Relaxed crystal structures

Mn3Al2B2 (Cmmm), no spin, relaxed in r2SCAN:
{"group": "Cmmm", "cell": {"a": 2.871, "b": 16.733, "c": 2.845}, "sites": [["Mn", "2a", 0, 0, 0], ["Mn", "4i", 0, 0.1834, 0], ["Al", "4j", 0, 0.4165, 0.5], ["B", "4j", 0, 0.2797, 0.5]]}

CaFe2B6 (Immm), relaxed in r2SCAN:
{"group": "Immm", "cell": {"a": 3.04, "b": 6.394, "c": 8.238}, "sites": [["Ca", "2a", 0, 0, 0], ["Fe", "4j", 0.5, 0, 0.342], ["B", "4h", 0, 0.1393, 0.5], ["B", "8l", 0, 0.2363, 0.3046]]}

CaFe2B6 (Immm), no spin, relaxed in r2SCAN:
{"group": "Immm", "cell": {"a": 3.084, "b": 6.214, "c": 8.201}, "sites": [["Ca", "2a", 0, 0, 0], ["Fe", "4j", 0.5, 0, 0.345], ["B", "4h", 0, 0.1395, 0.5], ["B", "8l", 0, 0.2364, 0.3033]]}

Fe6CoSi (P4/mmm), relaxed in r2SCAN:
{"group": "P4/mmm", "cell": {"a": 3.972, "c": 5.785}, "sites": [["Fe", "1a", 0, 0, 0], ["Fe", "1d", 0.5, 0.5, 0.5], ["Fe", "4i", 0, 0.5, 0.2549], ["Co", "1b", 0, 0, 0.5], ["Si", "1c", 0.5, 0.5, 0]]}

Fe6CoSi (R-3m), relaxed in r2SCAN:
{"group": "R-3m", "cell": {"a": 8.064, "c": 4.889}, "sites": [["Si", "3a", 0, 0, 0], ["Co", "3b", 0, 0, 0.5], ["Fe", "9e", 0.5, 0, 0], ["Fe", "9d", 0.5, 0, 0.5]]}

NiTi2O5 (Cmcm), relaxed in r2SCAN+U:
{"group": "Cmcm", "cell": {"a": 3.788, "b": 9.613, "c": 9.963}, "sites": [["Ni", "4c", 0, 0.1941, 0.25], ["Ti", "8f", 0, 0.1354, 0.5678], ["O", "4c", 0, 0.7758, 0.25], ["O", "8f", 0, 0.0467, 0.1128], ["O", "8f", 0, 0.3153, 0.0624]]}

Y2V2O7 (Fd-3m), relaxed in r2SCAN+U:
{"group": "Fd-3m", "origin": 2, "cell": {"a": 10.002}, "sites": [["Y", "16c", 0, 0, 0], ["V", "16d", 0.5, 0.5, 0.5], ["O", "8a", 0.125, 0.125, 0.125], ["O", "48f", 0.4201, 0.125, 0.125]]}
